Relaxed structures from a DFT study of CH3C(O)NCH adsorbed on Ni(111)

They can include metastable forms and reference structures, such as a clean host or a free molecule. Learned potentials proposed many of the starting structures, and made any amorphous part.

A slab (C3H4NNi64O, net moment 38.6 μB), relaxed in rev-vdW-DF2 with the first 32 atoms held:
73
Lattice="9.8909 0 0 -4.9455 8.5658 0 0 0 25" pbc="T T F"
Ni 0 0 6
Ni 2.473 0 6
Ni 4.946 0 6
Ni 7.418 0 6
Ni -1.236 2.141 6
Ni 1.236 2.141 6
Ni 3.709 2.141 6
Ni 6.182 2.141 6
Ni -2.473 4.283 6
Ni 0 4.283 6
Ni 2.473 4.283 6
Ni 4.946 4.283 6
Ni -3.709 6.424 6
Ni -1.236 6.424 6
Ni 1.236 6.424 6
Ni 3.709 6.424 6
Ni 0 1.428 8.019
Ni 2.473 1.428 8.019
Ni 4.946 1.428 8.019
Ni 7.418 1.428 8.019
Ni -1.236 3.569 8.019
Ni 1.236 3.569 8.019
Ni 3.709 3.569 8.019
Ni 6.182 3.569 8.019
Ni -2.473 5.71 8.019
Ni 0 5.71 8.019
Ni 2.473 5.71 8.019
Ni 4.946 5.71 8.019
Ni -3.709 7.852 8.019
Ni -1.236 7.852 8.019
Ni 1.236 7.852 8.019
Ni 3.709 7.852 8.019
Ni 1.243 0.71 10.023
Ni 3.718 0.716 10.02
Ni 6.186 0.716 10.023
Ni 8.661 0.706 10.024
Ni 0.005 2.852 10.028
Ni 2.477 2.857 10.035
Ni 7.42 2.855 10.025
Ni -1.235 4.997 10.022
Ni 1.236 4.997 10.024
Ni 3.707 4.992 10.025
Ni -2.478 7.13 10.05
Ni 0.014 7.136 10.027
Ni 2.491 7.131 10.043
Ni 4.95 2.877 10.052
Ni 6.182 5.007 10.056
Ni 4.959 7.123 10.062
Ni 0.002 0.024 12.009
Ni 2.494 0.02 12.014
Ni 7.411 0.024 12.019
Ni 1.226 2.12 12.029
Ni 3.708 2.12 12.018
Ni 6.186 2.135 12.027
Ni 8.652 2.132 12.029
Ni -2.45 4.257 12.013
Ni -0.03 4.263 12.023
Ni -1.196 6.423 12.013
Ni 1.223 6.421 12.045
Ni 0.012 8.564 12.024
Ni 2.391 4.226 12.078
Ni 4.95 4.257 12.081
Ni -3.614 6.452 12.148
Ni 3.673 6.46 12.081
C 2.887 5.283 13.52
N 4.265 5.311 13.581
O 6.176 6.348 14.182
H 2.319 5.599 14.408
C 5.076 5.877 14.548
C 4.627 5.909 15.971
H 3.795 6.627 16.075
H 4.255 4.924 16.287
H 5.454 6.23 16.612

A slab (C3H4NNi64O, net moment 38.6 μB), relaxed in rev-vdW-DF2 with the first 32 atoms held:
73
Lattice="9.8909 0 0 -4.9455 8.5658 0 0 0 25" pbc="T T F"
Ni 0 0 6
Ni 2.473 0 6
Ni 4.946 0 6
Ni 7.418 0 6
Ni -1.236 2.141 6
Ni 1.236 2.141 6
Ni 3.709 2.141 6
Ni 6.182 2.141 6
Ni -2.473 4.283 6
Ni 0 4.283 6
Ni 2.473 4.283 6
Ni 4.946 4.283 6
Ni -3.709 6.424 6
Ni -1.236 6.424 6
Ni 1.236 6.424 6
Ni 3.709 6.424 6
Ni 0 1.428 8.019
Ni 2.473 1.428 8.019
Ni 4.946 1.428 8.019
Ni 7.418 1.428 8.019
Ni -1.236 3.569 8.019
Ni 1.236 3.569 8.019
Ni 3.709 3.569 8.019
Ni 6.182 3.569 8.019
Ni -2.473 5.71 8.019
Ni 0 5.71 8.019
Ni 2.473 5.71 8.019
Ni 4.946 5.71 8.019
Ni -3.709 7.852 8.019
Ni -1.236 7.852 8.019
Ni 1.236 7.852 8.019
Ni 3.709 7.852 8.019
Ni 3.704 0.707 10.05
Ni 6.196 0.712 10.027
Ni 8.673 0.708 10.043
Ni 0.006 2.848 10.023
Ni 2.479 2.852 10.023
Ni 4.954 2.858 10.02
Ni 7.422 2.858 10.023
Ni -1.235 4.997 10.025
Ni 1.242 4.994 10.028
Ni 3.713 4.999 10.035
Ni 0.002 7.138 10.023
Ni 2.472 7.139 10.024
Ni 4.943 7.133 10.025
Ni 1.249 0.699 10.061
Ni 6.186 5.019 10.053
Ni -2.473 7.149 10.056
Ni 4.985 -0.001 12.013
Ni 6.193 2.14 12.024
Ni -1.244 2.166 12.019
Ni 1.238 2.166 12.009
Ni 3.73 2.162 12.014
Ni -2.469 4.277 12.027
Ni -0.003 4.274 12.029
Ni 2.462 4.262 12.029
Ni 4.944 4.262 12.018
Ni -1.214 6.399 12.013
Ni 1.206 6.405 12.023
Ni 2.459 8.563 12.045
Ni 2.567 0.029 12.147
Ni 9.854 0.036 12.08
Ni 3.627 6.368 12.078
Ni 6.186 6.399 12.083
C 4.122 7.427 13.519
N 5.5 7.454 13.582
O -2.482 8.495 14.181
H 3.553 7.746 14.406
C -3.585 8.031 14.546
C -4.046 8.089 15.965
H 0.084 0.261 16.052
H 5.45 7.117 16.29
H -3.218 8.402 16.61

A slab (C3H4NNi64O, net moment 38.5 μB), relaxed in rev-vdW-DF2 with the first 32 atoms held:
73
Lattice="9.8909 0 0 -4.9455 8.5658 0 0 0 25" pbc="T T F"
Ni 0 0 6
Ni 2.473 0 6
Ni 4.946 0 6
Ni 7.418 0 6
Ni -1.236 2.141 6
Ni 1.236 2.141 6
Ni 3.709 2.141 6
Ni 6.182 2.141 6
Ni -2.473 4.283 6
Ni 0 4.283 6
Ni 2.473 4.283 6
Ni 4.946 4.283 6
Ni -3.709 6.424 6
Ni -1.236 6.424 6
Ni 1.236 6.424 6
Ni 3.709 6.424 6
Ni 0 1.428 8.019
Ni 2.473 1.428 8.019
Ni 4.946 1.428 8.019
Ni 7.418 1.428 8.019
Ni -1.236 3.569 8.019
Ni 1.236 3.569 8.019
Ni 3.709 3.569 8.019
Ni 6.182 3.569 8.019
Ni -2.473 5.71 8.019
Ni 0 5.71 8.019
Ni 2.473 5.71 8.019
Ni 4.946 5.71 8.019
Ni -3.709 7.852 8.019
Ni -1.236 7.852 8.019
Ni 1.236 7.852 8.019
Ni 3.709 7.852 8.019
Ni 3.715 0.709 10.025
Ni 6.194 0.709 10.027
Ni 8.66 0.708 10.03
Ni 7.425 2.85 10.024
Ni 0.012 2.853 10.025
Ni 2.477 2.854 10.025
Ni 4.951 2.853 10.027
Ni -1.226 4.996 10.027
Ni 3.717 5.001 10.026
Ni 6.187 4.995 10.023
Ni -2.462 7.14 10.025
Ni 2.475 7.133 10.049
Ni 4.949 7.136 10.031
Ni 1.226 0.7 10.058
Ni 1.248 5.012 10.055
Ni 0.024 7.132 10.055
Ni 2.5 0.001 12.026
Ni 4.954 0.024 12.011
Ni 3.724 2.143 12.026
Ni 6.194 2.143 12.022
Ni -1.229 2.181 12.013
Ni 1.258 2.151 12.026
Ni -2.464 4.279 12.023
Ni 0.006 4.271 12.015
Ni 2.504 4.267 12.011
Ni 4.961 4.282 12.022
Ni -3.663 6.399 12.013
Ni -1.237 6.423 12.016
Ni 0.027 0.008 12.113
Ni 7.444 0.018 12.072
Ni 3.742 6.421 12.076
Ni 1.24 6.419 12.16
C 3.678 7.82 13.42
H 4.741 8.405 13.684
O 1.242 6.427 14.059
N 3.206 7.56 14.636
C 2.062 6.917 14.908
C 1.689 6.77 16.354
H 1.245 5.782 16.527
H 0.924 7.523 16.604
H 2.559 6.927 17

A slab (C3H4NNi64O, net moment 38.5 μB), relaxed in rev-vdW-DF2 with the first 32 atoms held:
73
Lattice="9.8909 0 0 -4.9455 8.5658 0 0 0 25" pbc="T T F"
Ni 0 0 6
Ni 2.473 0 6
Ni 4.946 0 6
Ni 7.418 0 6
Ni -1.236 2.141 6
Ni 1.236 2.141 6
Ni 3.709 2.141 6
Ni 6.182 2.141 6
Ni -2.473 4.283 6
Ni 0 4.283 6
Ni 2.473 4.283 6
Ni 4.946 4.283 6
Ni -3.709 6.424 6
Ni -1.236 6.424 6
Ni 1.236 6.424 6
Ni 3.709 6.424 6
Ni 0 1.428 8.019
Ni 2.473 1.428 8.019
Ni 4.946 1.428 8.019
Ni 7.418 1.428 8.019
Ni -1.236 3.569 8.019
Ni 1.236 3.569 8.019
Ni 3.709 3.569 8.019
Ni 6.182 3.569 8.019
Ni -2.473 5.71 8.019
Ni 0 5.71 8.019
Ni 2.473 5.71 8.019
Ni 4.946 5.71 8.019
Ni -3.709 7.852 8.019
Ni -1.236 7.852 8.019
Ni 1.236 7.852 8.019
Ni 3.709 7.852 8.019
Ni 1.232 0.718 10.014
Ni 3.729 0.713 10.017
Ni 0.006 2.849 10.032
Ni 2.463 2.848 10.034
Ni 7.423 2.844 10.022
Ni 4.95 2.854 10.021
Ni -1.228 4.991 10.022
Ni 1.239 4.999 10.03
Ni 3.713 5 10.034
Ni 6.187 4.995 10.023
Ni -2.466 7.129 10.004
Ni 2.481 7.14 10.035
Ni 6.173 0.699 10.083
Ni 8.664 0.706 10.051
Ni 0.007 7.159 10.07
Ni 4.954 7.158 10.055
Ni -2.423 8.496 11.934
Ni 3.732 2.174 11.977
Ni 6.195 2.155 12.027
Ni 8.637 2.156 12.021
Ni 0.01 4.28 12.03
Ni 2.478 4.288 12.024
Ni 4.95 4.288 12.026
Ni 7.422 4.274 12.025
Ni -1.221 6.373 12.007
Ni 1.26 6.415 12.033
Ni 3.728 6.436 12.039
Ni 6.185 6.389 12.011
Ni 2.498 8.559 12.046
Ni 1.209 2.156 12.129
Ni 0.042 0.026 12.2
Ni 4.959 0.002 12.255
C 1.019 0.92 13.619
N 2.311 0.467 13.686
O 4.49 0.182 14.212
C 3.315 0.493 14.587
H 0.499 1.196 14.553
C 3.062 0.932 15.996
H 3.069 2.034 16.034
H 2.083 0.588 16.355
H 3.859 0.558 16.648

A slab (C3H4NNi64O, net moment 38.6 μB), relaxed in rev-vdW-DF2 with the first 32 atoms held:
73
Lattice="9.8909 0 0 -4.9455 8.5658 0 0 0 25" pbc="T T F"
Ni 0 0 6
Ni 2.473 0 6
Ni 4.946 0 6
Ni 7.418 0 6
Ni -1.236 2.141 6
Ni 1.236 2.141 6
Ni 3.709 2.141 6
Ni 6.182 2.141 6
Ni -2.473 4.283 6
Ni 0 4.283 6
Ni 2.473 4.283 6
Ni 4.946 4.283 6
Ni -3.709 6.424 6
Ni -1.236 6.424 6
Ni 1.236 6.424 6
Ni 3.709 6.424 6
Ni 0 1.428 8.019
Ni 2.473 1.428 8.019
Ni 4.946 1.428 8.019
Ni 7.418 1.428 8.019
Ni -1.236 3.569 8.019
Ni 1.236 3.569 8.019
Ni 3.709 3.569 8.019
Ni 6.182 3.569 8.019
Ni -2.473 5.71 8.019
Ni 0 5.71 8.019
Ni 2.473 5.71 8.019
Ni 4.946 5.71 8.019
Ni -3.709 7.852 8.019
Ni -1.236 7.852 8.019
Ni 1.236 7.852 8.019
Ni 3.709 7.852 8.019
Ni 6.184 0.708 10.02
Ni 8.663 0.707 10.028
Ni 0.004 2.846 10.025
Ni 2.478 2.852 10.026
Ni 4.947 2.851 10.021
Ni 7.422 2.851 10.027
Ni -1.236 4.995 10.024
Ni 1.241 4.993 10.028
Ni 3.715 5.007 10.05
Ni 6.186 4.999 10.027
Ni 0.006 7.135 10.026
Ni 2.488 7.13 10.047
Ni 4.953 7.137 10.014
Ni 1.25 0.7 10.057
Ni 3.698 0.701 10.052
Ni -2.471 7.146 10.055
Ni 7.394 0.024 12.014
Ni -1.233 2.14 12.025
Ni 6.187 2.138 12.021
Ni 1.229 2.158 12.014
Ni 3.717 2.151 12.013
Ni 4.962 4.238 12.015
Ni -2.465 4.275 12.024
Ni 0.002 4.275 12.026
Ni 2.469 4.274 12.025
Ni -1.217 6.395 12.014
Ni 1.233 6.414 12.025
Ni 0.021 8.557 12.014
Ni 9.877 0.003 12.072
Ni 3.71 6.417 12.111
Ni 6.182 6.399 12.068
Ni -2.459 8.564 12.154
C 5.004 7.165 13.415
H 3.942 6.569 13.681
O -2.449 8.545 14.053
N 5.476 7.419 14.631
C -3.274 8.069 14.904
C -2.933 8.278 16.35
H -1.872 8.049 16.518
H 1.865 0.774 16.602
H -3.569 7.664 16.995
